Relaxed crystal structures

Zr5Ir3H (P63/mcm), relaxed in r2SCAN:
{"group": "P6_3/mcm", "cell": {"a": 8.1, "c": 5.465}, "sites": [["Zr", "4d", "1/3", "2/3", 0], ["Zr", "6g", 0.2505, 0, 0.25], ["Ir", "6g", 0.6017, 0, 0.25], ["H", "2b", 0, 0, 0]]}

Zr5Ir3S (P63/mcm), relaxed in r2SCAN:
{"group": "P6_3/mcm", "cell": {"a": 8.222, "c": 5.672}, "sites": [["Zr", "4d", "1/3", "2/3", 0], ["Zr", "6g", 0.2629, 0, 0.25], ["Ir", "6g", 0.5892, 0, 0.25], ["S", "2b", 0, 0, 0]]}

Zr5Rh3S (P63/mcm), relaxed in r2SCAN:
{"group": "P6_3/mcm", "cell": {"a": 8.19, "c": 5.707}, "sites": [["Zr", "4d", "1/3", "2/3", 0], ["Zr", "6g", 0.2625, 0, 0.25], ["Rh", "6g", 0.5887, 0, 0.25], ["S", "2b", 0, 0, 0]]}

Zr5Ir3P (P63/mcm), relaxed in r2SCAN:
{"group": "P6_3/mcm", "cell": {"a": 8.267, "c": 5.621}, "sites": [["Zr", "4d", "1/3", "2/3", 0], ["Zr", "6g", 0.2642, 0, 0.25], ["Ir", "6g", 0.5887, 0, 0.25], ["P", "2b", 0, 0, 0]]}

Zr5Si3P (P63/mcm), relaxed in r2SCAN:
{"group": "P6_3/mcm", "cell": {"a": 8.146, "c": 5.73}, "sites": [["Zr", "4d", "1/3", "2/3", 0], ["Zr", "6g", 0.2623, 0, 0.25], ["Si", "6g", 0.6018, 0, 0.25], ["P", "2b", 0, 0, 0]]}

Zr5Si3S (P63/mcm), relaxed in r2SCAN:
{"group": "P6_3/mcm", "cell": {"a": 8.084, "c": 5.807}, "sites": [["Zr", "4d", "1/3", "2/3", 0], ["Zr", "6g", 0.2621, 0, 0.25], ["Si", "6g", 0.6009, 0, 0.25], ["S", "2b", 0, 0, 0]]}

Zr5Ir3N (P4/mmm), relaxed in r2SCAN:
{"group": "P4/mmm", "cell": {"a": 3.361, "c": 13.685}, "sites": [["N", "1a", 0, 0, 0], ["Zr", "1c", 0.5, 0.5, 0], ["Zr", "2g", 0, 0, 0.1562], ["Zr", "2g", 0, 0, 0.3849], ["Ir", "2h", 0.5, 0.5, 0.2722], ["Ir", "1d", 0.5, 0.5, 0.5]]}

Zr5Ir3N (I4/mcm), relaxed in r2SCAN:
{"group": "I4/mcm", "cell": {"a": 6.962, "c": 13.506}, "sites": [["Zr", "4c", 0, 0, 0], ["Zr", "16l", 0.1648, 0.6648, 0.1525], ["Ir", "4a", 0, 0, 0.25], ["Ir", "8h", 0.3644, 0.8644, 0], ["N", "4b", 0, 0.5, 0.25]]}
